Relaxed structures from a DFT study of the etch step (*Si)2SiCl2 + HCl(g) → (*Si)SiCl3 + *SiH (HCl breaking the Si-Si back bond; once the site has reacted with 1 HCl) on Si(100)-(2×1), with one Cl on each dimer atom

They can include metastable forms and reference structures, such as a clean host or a free molecule. Learned potentials proposed many of the starting structures, and made any amorphous part.

A slab (Cl8H16Si56), relaxed in r2SCAN+rVV10 with the first 32 atoms held:
80
Lattice="10.8715 0 0 0 10.8715 0 0 0 25" pbc="T T F"
H 0.805 0.805 6.004
H 6.24 0.804 6
H 1.913 1.913 6.004
H 7.35 1.914 6
H 3.523 3.523 6.004
H 8.958 3.522 6
H 4.63 4.63 6.004
H 10.068 4.632 6
H 0.804 6.24 6
H 6.241 6.241 6.004
H 1.914 7.35 6
H 7.348 7.348 6.004
H 3.522 8.958 6
H 8.959 8.959 6.004
H 4.632 10.068 6
H 10.066 10.066 6.004
Si 0 0 6.927
Si 5.436 0 6.927
Si 2.718 2.718 6.927
Si 8.154 2.718 6.927
Si 0 5.436 6.927
Si 5.436 5.436 6.927
Si 2.718 8.154 6.927
Si 8.154 8.154 6.927
Si 4.077 1.359 8.286
Si 9.513 1.359 8.286
Si 1.359 4.077 8.286
Si 6.795 4.077 8.286
Si 4.077 6.795 8.286
Si 9.513 6.795 8.286
Si 1.359 9.513 8.286
Si 6.795 9.513 8.286
Si 8.133 0.021 9.643
Si 5.457 2.696 9.641
Si 10.85 2.74 9.642
Si 8.175 5.415 9.642
Si 2.696 5.458 9.642
Si 0.021 8.131 9.642
Si 5.414 8.176 9.642
Si 2.739 10.85 9.643
Si 1.358 1.358 10.923
Si 4.077 4.077 10.922
Si 6.795 6.794 10.921
Si 9.512 9.513 10.922
Si 6.795 1.36 11.076
Si 9.512 4.076 11.075
Si 1.359 6.796 11.076
Si 4.077 9.512 11.077
Si 0 -0.001 12.246
Si 2.717 2.719 12.243
Si 5.436 5.436 12.244
Si 8.153 8.153 12.244
Si 5.436 0 12.472
Si 8.153 2.717 12.473
Si 0 5.435 12.472
Si 2.718 8.153 12.474
Si 9.578 1.292 13.725
Si 4.012 1.424 13.722
Si 1.424 4.013 13.724
Si 6.729 4.142 13.724
Si 4.142 6.73 13.725
Si 9.448 6.859 13.724
Si 6.861 9.446 13.725
Si 1.294 9.578 13.727
Si 2.216 0.504 14.938
Si 0.504 2.214 14.936
Si 4.933 3.22 14.937
Si 3.222 4.932 14.937
Si 7.65 5.939 14.936
Si 5.939 7.651 14.94
Si 10.367 8.658 14.936
Si 8.655 10.369 14.94
Cl 2.717 0.012 16.873
Cl 0.007 2.709 16.872
Cl 5.425 2.722 16.873
Cl 2.728 5.425 16.874
Cl 8.15 5.447 16.872
Cl 5.441 8.142 16.876
Cl 10.861 8.159 16.871
Cl 8.161 10.867 16.875

A slab (Cl9H17Si56), relaxed in r2SCAN+rVV10 with the first 32 atoms held:
82
Lattice="10.8715 0 0 0 10.8715 0 0 0 25" pbc="T T F"
H 0.805 0.805 6.004
H 6.24 0.804 6
H 1.913 1.913 6.004
H 7.35 1.914 6
H 3.523 3.523 6.004
H 8.958 3.522 6
H 4.63 4.63 6.004
H 10.068 4.632 6
H 0.804 6.24 6
H 6.241 6.241 6.004
H 1.914 7.35 6
H 7.348 7.348 6.004
H 3.522 8.958 6
H 8.959 8.959 6.004
H 4.632 10.068 6
H 10.066 10.066 6.004
Si 0 0 6.927
Si 5.436 0 6.927
Si 2.718 2.718 6.927
Si 8.154 2.718 6.927
Si 0 5.436 6.927
Si 5.436 5.436 6.927
Si 2.718 8.154 6.927
Si 8.154 8.154 6.927
Si 4.077 1.359 8.286
Si 9.513 1.359 8.286
Si 1.359 4.077 8.286
Si 6.795 4.077 8.286
Si 4.077 6.795 8.286
Si 9.513 6.795 8.286
Si 1.359 9.513 8.286
Si 6.795 9.513 8.286
Si 8.137 0.017 9.64
Si 5.456 2.698 9.641
Si 10.862 2.743 9.639
Si 8.167 5.425 9.64
Si 0.025 8.128 9.65
Si 5.411 8.163 9.639
Si 2.729 10.858 9.641
Si 2.695 5.46 9.652
Si 1.369 1.376 10.942
Si 4.078 4.076 10.932
Si 6.778 6.784 10.941
Si 9.513 9.511 10.927
Si 9.546 4.113 11.046
Si 4.041 9.48 11.047
Si 6.797 1.358 11.063
Si 1.359 6.795 11.099
Si 0.008 0.004 12.245
Si 8.149 8.145 12.245
Si 2.738 2.733 12.283
Si 5.423 5.416 12.283
Si 8.205 2.741 12.397
Si 5.413 10.821 12.396
Si -0.001 5.453 12.512
Si 2.701 8.154 12.512
Si 4.012 1.321 13.673
Si 9.585 1.336 13.678
Si 6.835 4.143 13.675
Si 6.818 9.442 13.679
Si 1.428 4.01 13.771
Si 4.146 6.726 13.771
Si 9.446 6.907 13.771
Si 1.246 9.579 13.771
Si 5.227 2.928 14.833
H 4.163 3.994 14.817
Si 8.544 10.482 14.853
Si 2.206 0.493 14.955
Si 0.494 2.208 14.955
Si 7.662 5.948 14.957
Si 5.946 7.66 14.957
Si 10.225 8.801 14.974
Si 2.773 5.382 15.16
Cl 1.38 6.781 15.805
Cl 8.001 0.154 16.757
Cl 5.685 2.476 16.764
Cl 2.724 0.01 16.886
Cl 10.853 2.699 16.886
Cl 8.144 5.424 16.887
Cl 5.451 8.169 16.888
Cl 10.346 8.681 17.04
Cl 3.354 4.808 17.058

A slab (Cl9H17Si56), relaxed in r2SCAN+rVV10 with the first 32 atoms held:
82
Lattice="10.8715 0 0 0 10.8715 0 0 0 27.5" pbc="T T F"
H 0.805 0.805 6.004
H 6.24 0.804 6
H 1.913 1.913 6.004
H 7.35 1.914 6
H 3.523 3.523 6.004
H 8.958 3.522 6
H 4.63 4.63 6.004
H 10.068 4.632 6
H 0.804 6.24 6
H 6.241 6.241 6.004
H 1.914 7.35 6
H 7.348 7.348 6.004
H 3.522 8.958 6
H 8.959 8.959 6.004
H 4.632 10.068 6
H 10.066 10.066 6.004
Si 0 0 6.927
Si 5.436 0 6.927
Si 2.718 2.718 6.927
Si 8.154 2.718 6.927
Si 0 5.436 6.927
Si 5.436 5.436 6.927
Si 2.718 8.154 6.927
Si 8.154 8.154 6.927
Si 4.077 1.359 8.286
Si 9.513 1.359 8.286
Si 1.359 4.077 8.286
Si 6.795 4.077 8.286
Si 4.077 6.795 8.286
Si 9.513 6.795 8.286
Si 1.359 9.513 8.286
Si 6.795 9.513 8.286
Si 8.137 0.017 9.639
Si 5.456 2.698 9.642
Si 10.863 2.742 9.638
Si 8.167 5.424 9.64
Si 0.026 8.128 9.65
Si 5.411 8.162 9.639
Si 2.729 10.858 9.64
Si 2.695 5.459 9.653
Si 1.37 1.376 10.942
Si 4.078 4.075 10.932
Si 6.777 6.784 10.941
Si 9.515 9.511 10.927
Si 9.546 4.113 11.046
Si 4.04 9.479 11.046
Si 6.797 1.356 11.063
Si 1.36 6.794 11.099
Si 0.01 0.003 12.244
Si 8.151 8.144 12.244
Si 2.738 2.731 12.284
Si 5.423 5.415 12.283
Si 8.206 2.74 12.396
Si 5.414 10.819 12.396
Si 0 5.451 12.511
Si 2.703 8.153 12.512
Si 4.013 1.319 13.674
Si 9.585 1.336 13.677
Si 6.835 4.141 13.674
Si 6.818 9.44 13.677
Si 1.429 4.009 13.771
Si 4.145 6.724 13.772
Si 9.447 6.907 13.77
Si 1.247 9.578 13.77
Si 5.227 2.927 14.833
H 4.163 3.992 14.815
Si 8.546 10.48 14.849
Si 2.207 0.492 14.955
Si 0.495 2.207 14.955
Si 7.663 5.947 14.954
Si 5.947 7.659 14.955
Si 10.227 8.799 14.973
Si 2.772 5.382 15.162
Cl 1.376 6.778 15.808
Cl 8 0.154 16.752
Cl 5.679 2.475 16.765
Cl 2.726 0.009 16.886
Cl 10.857 2.701 16.886
Cl 8.146 5.428 16.885
Cl 5.453 8.169 16.886
Cl 10.341 8.685 17.04
Cl 3.352 4.801 17.058

A slab (Cl10H18Si56), relaxed in r2SCAN+rVV10 with the first 32 atoms held:
84
Lattice="10.8715 0 0 0 10.8715 0 0 0 27.5" pbc="T T F"
H 0.805 0.805 6.004
H 6.24 0.804 6
H 1.913 1.913 6.004
H 7.35 1.914 6
H 3.523 3.523 6.004
H 8.958 3.522 6
H 4.63 4.63 6.004
H 10.068 4.632 6
H 0.804 6.24 6
H 6.241 6.241 6.004
H 1.914 7.35 6
H 7.348 7.348 6.004
H 3.522 8.958 6
H 8.959 8.959 6.004
H 4.632 10.068 6
H 10.066 10.066 6.004
Si 0 0 6.927
Si 5.436 0 6.927
Si 2.718 2.718 6.927
Si 8.154 2.718 6.927
Si 0 5.436 6.927
Si 5.436 5.436 6.927
Si 2.718 8.154 6.927
Si 8.154 8.154 6.927
Si 4.077 1.359 8.286
Si 9.513 1.359 8.286
Si 1.359 4.077 8.286
Si 6.795 4.077 8.286
Si 4.077 6.795 8.286
Si 9.513 6.795 8.286
Si 1.359 9.513 8.286
Si 6.795 9.513 8.286
Si 8.137 0.017 9.64
Si 5.457 2.697 9.641
Si 10.863 2.743 9.639
Si 8.167 5.425 9.641
Si 0.025 8.128 9.65
Si 5.411 8.163 9.639
Si 2.729 10.857 9.641
Si 2.695 5.459 9.652
Si 1.368 1.373 10.941
Si 4.079 4.076 10.931
Si 6.778 6.786 10.94
Si 9.513 9.512 10.927
Si 9.546 4.112 11.046
Si 4.042 9.48 11.048
Si 6.797 1.356 11.064
Si 1.36 6.795 11.099
Si 0.008 0.002 12.247
Si 8.148 8.148 12.245
Si 2.738 2.73 12.278
Si 5.424 5.416 12.282
Si 8.205 2.74 12.397
Si 5.414 10.82 12.399
Si 0 5.452 12.51
Si 2.702 8.153 12.514
Si 4.008 1.32 13.673
Si 9.584 1.335 13.68
Si 6.835 4.143 13.673
Si 6.817 9.441 13.684
Si 1.428 4.004 13.765
Si 4.148 6.726 13.771
Si 9.443 6.907 13.767
Si 1.246 9.579 13.772
Si 5.229 2.925 14.831
H 4.166 3.998 14.816
Si 8.544 10.481 14.857
Si 2.205 0.492 14.959
Si 0.493 2.208 14.956
Si 7.664 5.945 14.959
Si 5.948 7.656 14.962
Si 10.223 8.797 14.974
Si 2.791 5.357 15.153
Cl 1.385 6.769 15.795
Cl 8.012 0.15 16.765
Cl 5.685 2.475 16.761
Cl 2.727 0.008 16.887
Cl 10.861 2.723 16.881
Cl 8.164 5.427 16.883
Cl 5.451 8.165 16.892
Cl 10.342 8.662 17.039
Cl 3.339 4.794 17.063
H 0.512 5.977 18.09
Cl 0.181 5.625 19.281

A slab (Cl10H18Si56), relaxed in r2SCAN+rVV10 with the first 32 atoms held:
84
Lattice="10.8715 0 0 0 10.8715 0 0 0 27.5" pbc="T T F"
H 0.805 0.805 6.004
H 6.24 0.804 6
H 1.913 1.913 6.004
H 7.35 1.914 6
H 3.523 3.523 6.004
H 8.958 3.522 6
H 4.63 4.63 6.004
H 10.068 4.632 6
H 0.804 6.24 6
H 6.241 6.241 6.004
H 1.914 7.35 6
H 7.348 7.348 6.004
H 3.522 8.958 6
H 8.959 8.959 6.004
H 4.632 10.068 6
H 10.066 10.066 6.004
Si 0 0 6.927
Si 5.436 0 6.927
Si 2.718 2.718 6.927
Si 8.154 2.718 6.927
Si 0 5.436 6.927
Si 5.436 5.436 6.927
Si 2.718 8.154 6.927
Si 8.154 8.154 6.927
Si 4.077 1.359 8.286
Si 9.513 1.359 8.286
Si 1.359 4.077 8.286
Si 6.795 4.077 8.286
Si 4.077 6.795 8.286
Si 9.513 6.795 8.286
Si 1.359 9.513 8.286
Si 6.795 9.513 8.286
Si 8.137 0.017 9.639
Si 5.457 2.697 9.642
Si 10.863 2.742 9.638
Si 8.167 5.425 9.64
Si 0.025 8.129 9.65
Si 5.411 8.163 9.639
Si 2.729 10.857 9.64
Si 2.695 5.459 9.652
Si 1.369 1.375 10.941
Si 4.079 4.076 10.931
Si 6.778 6.785 10.941
Si 9.514 9.511 10.927
Si 9.545 4.112 11.044
Si 4.041 9.48 11.048
Si 6.797 1.356 11.064
Si 1.36 6.794 11.099
Si 0.009 0.003 12.246
Si 8.15 8.146 12.245
Si 2.739 2.73 12.28
Si 5.425 5.415 12.281
Si 8.206 2.739 12.396
Si 5.413 10.82 12.4
Si 10.869 5.453 12.508
Si 2.702 8.153 12.514
Si 4.01 1.322 13.676
Si 9.583 1.334 13.679
Si 6.836 4.143 13.673
Si 6.817 9.44 13.681
Si 1.423 4.004 13.762
Si 4.15 6.724 13.77
Si 9.446 6.908 13.768
Si 1.246 9.579 13.772
Si 5.23 2.929 14.834
H 4.167 4.001 14.821
Si 8.545 10.479 14.854
Si 2.205 0.493 14.957
Si 0.493 2.207 14.956
Si 7.667 5.945 14.959
Si 5.95 7.655 14.959
Si 10.226 8.798 14.977
Si 2.773 5.371 15.146
Cl 1.392 6.782 15.801
Cl 8.004 0.152 16.758
Cl 5.684 2.484 16.766
Cl 2.725 0.012 16.888
Cl 10.857 2.718 16.882
Cl 8.165 5.428 16.882
Cl 5.447 8.158 16.889
Cl 10.343 8.668 17.038
Cl 3.313 4.767 17.061
H 1.159 5.419 18.378
Cl 0.264 5.592 19.283

A slab (Cl10H18Si56), relaxed in r2SCAN+rVV10 with the first 32 atoms held:
84
Lattice="10.8715 0 0 0 10.8715 0 0 0 27.5" pbc="T T F"
H 0.805 0.805 6.004
H 6.24 0.804 6
H 1.913 1.913 6.004
H 7.35 1.914 6
H 3.523 3.523 6.004
H 8.958 3.522 6
H 4.63 4.63 6.004
H 10.068 4.632 6
H 0.804 6.24 6
H 6.241 6.241 6.004
H 7.348 7.348 6.004
H 1.914 7.35 6
H 3.522 8.958 6
H 8.959 8.959 6.004
H 4.632 10.068 6
H 10.066 10.066 6.004
Si 0 0 6.927
Si 5.436 0 6.927
Si 2.718 2.718 6.927
Si 8.154 2.718 6.927
Si 0 5.436 6.927
Si 5.436 5.436 6.927
Si 2.718 8.154 6.927
Si 8.154 8.154 6.927
Si 4.077 1.359 8.286
Si 9.513 1.359 8.286
Si 1.359 4.077 8.286
Si 6.795 4.077 8.286
Si 4.077 6.795 8.286
Si 9.513 6.795 8.286
Si 1.359 9.513 8.286
Si 6.795 9.513 8.286
Si 2.716 0.025 9.649
Si 8.136 0.013 9.642
Si 5.438 2.701 9.646
Si 8.198 5.405 9.629
Si 0.024 8.108 9.639
Si 5.421 8.172 9.635
Si 10.867 2.741 9.655
Si 2.686 5.453 9.651
Si 4.056 4.08 10.95
Si 6.835 6.791 10.891
Si 9.522 9.49 10.909
Si 1.376 1.418 11.005
Si 4.059 9.533 11.018
Si 6.791 1.365 11.056
Si 9.542 4.085 11.077
Si 1.329 6.76 11.099
Si 5.483 5.429 12.19
Si 8.18 8.121 12.249
Si 0 10.846 12.229
Si 8.177 2.718 12.429
Si 2.726 2.8 12.408
Si 2.698 8.181 12.39
Si 5.415 10.866 12.417
Si 10.849 5.413 12.574
Si 4.149 6.769 13.552
Si 6.807 9.411 13.639
Si 9.509 1.218 13.669
Si 4.034 1.378 13.742
Si 6.774 4.134 13.677
Si 1.282 9.54 13.709
Si 9.417 6.848 13.827
Si 1.311 3.975 13.964
H 3.298 5.705 14.13
Si 2.234 0.427 14.928
Si 5.856 7.669 14.878
Si 8.555 10.325 14.886
Si 0.403 1.999 14.966
Si 5.188 3.008 14.967
Si 7.536 5.959 14.958
Si 10.325 8.706 14.955
H 4.21 4.086 15.255
Si 1.735 4.927 16.108
Cl 2.632 6.725 16.477
Cl 10.673 5.21 16.696
Cl 5.909 2.338 16.761
Cl 5.444 8.301 16.79
Cl 8.011 10.659 16.835
Cl 2.764 10.778 16.848
Cl 10.604 1.957 16.917
Cl 7.603 5.507 16.972
Cl 10.705 8.55 16.969
Cl 2.607 3.608 17.403
